Relaxed structures from a DFT study of Ca on Ga's site next to P on N's site in GaN (P63mc)

They can include metastable forms, forms that only their symmetry keeps from distorting, and reference structures, such as a clean host or a free molecule. Many lattices were held, and may come from another functional. Learned potentials proposed many of the starting structures, and made any amorphous part.

A supercell with the defect (1 Ca, 35 Ga, 35 N and 1 P atoms, charge +1), relaxed in r2SCAN:
72
Lattice="-7.9599 2.7574 5.1846 7.9599 -2.7574 5.1846 4.7759 8.2721 5.1846" pbc="T T T"
N -0.004 1.826 1.98
Ga -1.613 0.903 2.473
Ga 1.595 0.901 2.588
N -2.071 0.754 4.423
N 6.394 -1.877 4.546
N 3.154 3.632 4.543
N -0.027 3.697 4.537
N -3.124 3.851 4.534
N 1.549 0.931 4.558
N 4.764 0.975 4.568
Ga 4.826 -0.883 5.081
Ga 3.172 1.836 5.21
Ga 6.358 1.846 5.207
Ga 0.129 1.956 5.246
Ga 1.608 4.597 5.183
Ga 4.728 4.575 5.18
Ga -1.542 4.725 5.199
Ga 3.168 7.308 5.173
Ga -3.009 2.274 5.508
N 4.843 -0.847 6.995
N -0.021 1.837 7.123
N 3.196 1.836 7.138
N 6.381 1.858 7.145
N -4.78 4.595 7.137
N -1.581 4.622 7.144
N 1.581 4.554 7.125
N 4.765 4.595 7.129
N 0.009 7.306 7.06
N 3.168 7.323 7.128
N 7.967 4.57 7.2
N -3.133 1.906 7.328
N 6.384 7.34 7.284
Ga -1.559 0.877 7.806
Ga 4.795 0.934 7.758
Ga 7.953 0.915 7.766
Ga 1.606 0.951 7.788
Ga 9.565 3.639 7.794
Ga -0.015 3.684 7.804
Ga 3.188 3.674 7.778
Ga 6.343 3.688 7.784
Ga -4.776 6.428 7.785
Ga 1.584 6.386 7.759
Ga 4.782 6.435 7.775
Ga 7.96 6.433 7.819
Ga -1.578 6.468 7.776
Ga -3.18 3.788 7.855
P 0.888 8.952 9.542
N -3.358 9.075 9.648
N 1.605 1.098 9.68
N -0.049 3.664 9.743
N 3.223 3.694 9.715
N 6.366 3.746 9.71
N 9.525 3.653 9.72
N 1.618 6.245 9.714
N -1.597 6.447 9.734
N 4.756 6.447 9.738
N 7.977 6.454 9.773
Ca -1.435 9.986 10.231
Ga 7.97 4.592 10.315
Ga 6.34 7.358 10.344
Ga 0.003 1.825 10.375
Ga 3.177 1.903 10.367
Ga 1.599 4.469 10.375
Ga 4.774 4.611 10.37
Ga 3.137 7.235 10.369
Ga 0.051 7.082 10.481
N 1.591 4.566 12.323
N 4.775 4.572 12.307
N 3.159 7.349 12.29
N 6.353 7.357 12.339
Ga 8.021 6.443 12.62
Ga 4.732 6.399 12.945

A supercell with the defect (1 Ca, 35 Ga, 35 N and 1 P atoms, charge +1), relaxed in HSE06:
72
Lattice="-7.9599 2.7574 5.1846 7.9599 -2.7574 5.1846 4.7759 8.2721 5.1846" pbc="T T T"
N -0.008 1.824 1.982
Ga -1.62 0.902 2.473
Ga 1.595 0.903 2.59
N -2.099 0.746 4.418
N 6.396 -1.874 4.544
N 3.155 3.633 4.544
N -0.023 3.7 4.538
N -3.123 3.843 4.539
N 1.558 0.934 4.56
N 4.767 0.969 4.565
Ga 4.827 -0.887 5.082
Ga 3.184 1.836 5.21
Ga 6.358 1.841 5.207
Ga 1.613 4.604 5.183
Ga 4.729 4.575 5.179
Ga -1.543 4.722 5.199
Ga 3.17 7.308 5.169
Ga 0.166 1.975 5.258
Ga -3.009 2.265 5.502
N 4.838 -0.849 6.996
N -0.018 1.84 7.124
N 3.199 1.838 7.138
N 6.38 1.856 7.146
N -4.778 4.595 7.138
N -1.582 4.62 7.144
N 1.582 4.557 7.125
N 4.767 4.596 7.13
N 0.007 7.305 7.058
N 3.168 7.323 7.125
N 7.966 4.568 7.199
N -3.133 1.904 7.32
N 6.384 7.341 7.298
Ga -1.559 0.879 7.804
Ga 4.794 0.932 7.759
Ga 7.954 0.914 7.765
Ga 1.61 0.952 7.789
Ga 9.564 3.64 7.793
Ga -0.013 3.688 7.807
Ga 3.189 3.675 7.778
Ga 6.342 3.686 7.784
Ga -4.775 6.428 7.784
Ga 1.584 6.389 7.758
Ga 4.78 6.435 7.778
Ga 7.961 6.432 7.82
Ga -1.579 6.466 7.775
Ga -3.18 3.784 7.854
P 0.874 8.947 9.535
N -3.356 9.073 9.646
N 1.608 1.105 9.679
N -0.045 3.666 9.745
N 3.224 3.696 9.716
N 6.365 3.742 9.711
N 9.527 3.656 9.719
N 1.613 6.247 9.715
N -1.599 6.44 9.735
N 4.75 6.45 9.741
N 7.976 6.451 9.775
Ca -1.441 9.996 10.242
Ga 7.969 4.588 10.313
Ga 6.337 7.36 10.338
Ga 0.006 1.828 10.373
Ga 3.18 1.905 10.366
Ga 1.602 4.473 10.374
Ga 4.774 4.613 10.369
Ga 3.129 7.237 10.37
Ga 0.045 7.072 10.483
N 1.592 4.566 12.324
N 4.775 4.572 12.307
N 3.158 7.35 12.291
N 6.351 7.359 12.334
Ga 8.014 6.443 12.605
Ga 4.731 6.399 12.943

A supercell with the defect (1 Ca, 35 Ga, 35 N and 1 P atoms, charge +1), relaxed in PBEsol:
72
Lattice="-7.9599 2.7574 5.1846 7.9599 -2.7574 5.1846 4.7759 8.2721 5.1846" pbc="T T T"
N -0.004 1.827 1.978
Ga -1.612 0.903 2.473
Ga 1.594 0.902 2.587
N -2.07 0.746 4.419
N 6.393 -1.876 4.546
N 3.155 3.634 4.544
N -0.026 3.7 4.536
N -3.125 3.851 4.534
N 1.547 0.933 4.556
N 4.762 0.975 4.567
Ga 4.825 -0.884 5.081
Ga 3.171 1.837 5.211
Ga 6.357 1.844 5.208
Ga 0.127 1.959 5.249
Ga 1.609 4.598 5.185
Ga 4.729 4.577 5.181
Ga -1.542 4.724 5.2
Ga 3.17 7.308 5.173
Ga -3.007 2.273 5.507
N 4.841 -0.849 6.996
N -0.02 1.839 7.126
N 3.196 1.837 7.139
N 6.379 1.856 7.146
N -4.78 4.596 7.137
N -1.582 4.622 7.144
N 1.582 4.558 7.127
N 4.766 4.595 7.13
N 0.007 7.307 7.059
N 3.169 7.323 7.127
N 7.967 4.568 7.202
N -3.132 1.905 7.327
N 6.384 7.341 7.281
Ga -1.557 0.877 7.806
Ga 4.793 0.932 7.759
Ga 7.954 0.916 7.766
Ga 1.607 0.952 7.789
Ga 9.566 3.639 7.794
Ga -0.014 3.686 7.805
Ga 3.187 3.675 7.779
Ga 6.342 3.686 7.785
Ga -4.775 6.429 7.786
Ga 1.584 6.392 7.761
Ga 4.782 6.435 7.774
Ga 7.96 6.433 7.815
Ga -1.578 6.468 7.776
Ga -3.18 3.788 7.855
P 0.889 8.945 9.536
N 1.604 1.096 9.681
N -0.049 3.664 9.743
N 3.223 3.694 9.716
N 6.365 3.746 9.711
N 9.526 3.653 9.72
N 1.618 6.247 9.716
N -1.599 6.444 9.734
N 4.755 6.444 9.737
N -3.352 9.078 9.651
N 7.977 6.454 9.77
Ca -1.428 9.987 10.233
Ga 7.97 4.591 10.313
Ga 6.338 7.359 10.338
Ga 0.003 1.825 10.374
Ga 3.176 1.902 10.368
Ga 1.599 4.47 10.375
Ga 4.774 4.611 10.371
Ga 3.138 7.234 10.372
Ga 0.046 7.078 10.485
N 1.592 4.566 12.323
N 4.775 4.573 12.308
N 3.16 7.349 12.292
N 6.35 7.359 12.334
Ga 8.015 6.445 12.615
Ga 4.733 6.4 12.948

A supercell with the defect (1 Ca, 35 Ga, 35 N and 1 P atoms, charge +1), relaxed in RPBE:
72
Lattice="-7.9599 2.7574 5.1846 7.9599 -2.7574 5.1846 4.7759 8.2721 5.1846" pbc="T T T"
N 0.002 1.829 1.976
Ga -1.601 0.905 2.469
Ga 1.594 0.894 2.583
N -2.007 0.77 4.438
N 6.392 -1.881 4.55
N 3.151 3.633 4.542
N -0.038 3.687 4.535
N -3.13 3.862 4.529
N 1.526 0.928 4.554
N 4.754 0.986 4.576
Ga 4.829 -0.877 5.076
Ga 3.147 1.835 5.211
Ga 0.052 1.919 5.22
Ga 6.356 1.853 5.208
Ga 1.596 4.585 5.184
Ga 4.726 4.576 5.182
Ga -1.54 4.73 5.198
Ga 3.171 7.305 5.177
Ga -3.024 2.299 5.528
N 4.851 -0.844 6.996
N -0.03 1.831 7.115
N 3.189 1.835 7.139
N 6.378 1.861 7.145
N -4.784 4.594 7.136
N -1.583 4.624 7.144
N 1.577 4.555 7.126
N 4.763 4.594 7.13
N 0.01 7.31 7.064
N 3.17 7.322 7.132
N 7.969 4.575 7.203
N -3.136 1.909 7.345
N 6.385 7.338 7.252
Ga -1.559 0.873 7.81
Ga 4.79 0.934 7.757
Ga 7.95 0.916 7.766
Ga 1.597 0.953 7.786
Ga 9.566 3.639 7.797
Ga -0.018 3.677 7.798
Ga 3.184 3.674 7.776
Ga 6.342 3.69 7.783
Ga -4.779 6.429 7.785
Ga 1.584 6.389 7.761
Ga 4.787 6.436 7.768
Ga 7.956 6.437 7.816
Ga -1.577 6.472 7.777
Ga -3.183 3.8 7.865
P 0.937 8.951 9.542
N 1.601 1.075 9.684
N 9.526 3.648 9.724
N -0.054 3.661 9.739
N 3.221 3.694 9.714
N 6.368 3.752 9.71
N 1.625 6.247 9.715
N 4.764 6.442 9.734
N -1.591 6.461 9.734
N -3.341 9.084 9.659
N 7.977 6.46 9.774
Ca -1.402 9.963 10.209
Ga 7.974 4.596 10.315
Ga 6.34 7.358 10.349
Ga 0.004 1.818 10.374
Ga 3.166 1.901 10.366
Ga 1.594 4.466 10.374
Ga 4.773 4.609 10.371
Ga 3.151 7.229 10.373
Ga 0.059 7.09 10.485
N 1.588 4.567 12.322
N 4.773 4.571 12.309
N 3.161 7.347 12.293
N 6.356 7.354 12.349
Ga 8.029 6.447 12.623
Ga 4.734 6.398 12.953

A supercell with the defect (1 Ca, 77 Ga, 77 N and 1 P atoms, charge +1), relaxed in r2SCAN:
156
Lattice="11.1438 -2.7574 5.1846 -1.592 -8.2721 10.3692 6.3679 -5.5148 -10.3692" pbc="T T T"
N 7.948 -6.443 -8.406
Ga 6.355 -7.355 -7.787
N 12.736 -7.319 -5.866
N 6.326 -7.352 -5.831
N 9.545 -7.347 -5.824
N 4.763 -4.57 -5.827
Ga 6.343 -9.199 -5.189
Ga 9.532 -9.18 -5.199
Ga 7.967 -6.426 -5.191
Ga 11.149 -6.429 -5.194
Ga 4.934 -6.307 -5.102
N 12.787 -9.117 -3.382
N 6.342 -9.187 -3.255
N 7.941 -6.432 -3.255
N 11.165 -6.421 -3.254
N 9.539 -9.184 -3.21
N 15.903 -9.195 -3.213
N 4.767 -6.435 -3.221
N 3.189 -3.656 -3.217
N 6.358 -3.688 -3.235
Ga 11.197 -10.111 -2.927
Ga 14.292 -10.117 -2.708
Ga 4.77 -10.12 -2.584
Ga 7.91 -10.145 -2.61
Ga 6.387 -7.373 -2.578
Ga 9.562 -7.296 -2.603
Ga 12.75 -7.327 -2.62
Ga 15.916 -7.343 -2.611
Ga 4.769 -4.575 -2.563
Ga 7.955 -4.599 -2.582
P 12.02 -10.359 -0.815
N 13.834 -10.277 -0.756
N 7.785 -10.229 -0.72
N 9.58 -7.152 -0.707
N 12.794 -7.16 -0.655
N 6.34 -12.916 -0.64
N 4.732 -10.12 -0.642
N 3.194 -7.363 -0.609
N 6.373 -7.363 -0.641
N 4.76 -4.612 -0.627
N 7.939 -4.574 -0.637
N 11.18 -4.529 -0.646
N 3.17 -1.85 -0.634
Ca 9.699 -9.288 -0.146
Ga 14.285 -12.069 0.019
Ga 4.772 -11.956 -0.007
Ga 7.913 -11.978 -0.004
Ga 6.347 -9.222 -0.013
Ga 4.788 -6.449 0.013
Ga 7.972 -6.423 -0.013
Ga 11.132 -6.332 0.005
Ga 14.382 -6.299 0.019
Ga 3.188 -3.675 0.034
Ga 6.35 -3.696 0.009
Ga 9.56 -3.696 -0.009
Ga 1.575 -0.941 0.009
Ga 11.186 -12.243 0.118
Ga 12.894 -8.74 0.318
N 9.542 -14.708 1.945
N 6.374 -9.209 1.941
N 7.975 -6.448 1.94
N 9.558 -3.684 1.945
N 4.773 -11.954 1.95
N 7.957 -11.963 1.951
N 11.147 -11.995 2.022
N 14.312 -11.95 1.953
N 3.191 -9.19 1.957
N 1.595 -6.427 1.963
N 4.787 -6.438 1.957
N 11.157 -6.425 1.964
N 3.184 -3.676 1.974
N 6.367 -3.684 1.96
N 9.58 -9.21 2.09
N 12.784 -9.123 2.136
Ga 6.364 -12.868 2.586
Ga 9.526 -12.881 2.622
Ga 12.748 -12.905 2.633
Ga 4.783 -10.11 2.583
Ga 7.977 -10.115 2.596
Ga 11.146 -10.123 2.644
Ga 14.349 -10.137 2.647
Ga 3.186 -7.353 2.576
Ga 6.387 -7.372 2.562
Ga 9.564 -7.373 2.602
Ga 1.586 -4.594 2.595
Ga 4.774 -4.602 2.59
Ga 7.973 -4.615 2.566
Ga 11.144 -4.587 2.602
Ga 3.18 -1.838 2.593
Ga 6.365 -1.835 2.567
Ga 12.737 -7.259 2.712
N 6.357 -12.871 4.539
N 4.775 -10.104 4.538
N 1.622 -10.029 4.542
N 6.383 -7.375 4.511
N 3.183 -7.336 4.517
N 1.578 -4.577 4.548
N 4.771 -4.589 4.549
N 7.973 -4.611 4.516
N 14.321 -15.637 4.55
N 9.541 -12.867 4.56
N 12.732 -12.874 4.565
N 7.954 -10.131 4.557
N 11.166 -10.126 4.586
N 9.556 -7.352 4.564
N 12.73 -7.332 4.623
N 11.132 -4.608 4.557
Ga 4.791 -6.464 5.107
Ga 6.397 -3.642 5.066
Ga 12.738 -14.707 5.184
Ga 7.953 -11.955 5.195
Ga 11.14 -11.958 5.2
Ga 14.317 -11.96 5.202
Ga 4.801 -11.919 5.188
Ga 6.379 -9.204 5.174
Ga 9.551 -9.202 5.167
Ga 12.742 -9.193 5.204
Ga 3.211 -9.15 5.186
Ga 7.956 -6.45 5.158
Ga 1.598 -6.425 5.168
Ga 11.12 -6.432 5.218
Ga 9.546 -3.683 5.176
N 4.782 -6.488 7.045
N 12.748 -14.685 7.137
N 7.955 -11.968 7.141
N 11.148 -11.943 7.145
N 3.193 -9.188 7.14
N 6.366 -9.227 7.123
N 9.546 -9.195 7.13
N 1.595 -6.456 7.11
N 7.937 -6.452 7.118
N 11.128 -6.433 7.165
Ga 9.56 -12.859 7.778
Ga 12.742 -12.845 7.777
Ga 1.596 -10.082 7.787
Ga 4.774 -10.121 7.779
Ga 7.966 -10.129 7.766
Ga 11.141 -10.102 7.77
Ga 0 -7.354 7.78
Ga 6.358 -7.403 7.754
Ga 9.533 -7.363 7.765
Ga 3.191 -7.345 7.758
N 7.991 -10.152 9.716
N 4.751 -10.142 9.731
N 11.15 -10.077 9.72
N 6.402 -7.547 9.717
N 3.177 -7.366 9.724
N 9.532 -7.347 9.721
Ga 11.158 -11.9 10.373
Ga 6.389 -9.328 10.375
Ga 3.163 -9.219 10.366
Ga 9.551 -9.202 10.366
N 11.145 -11.946 12.324
N 6.379 -9.214 12.32
N 9.549 -9.194 12.32
Ga 7.967 -10.128 12.967
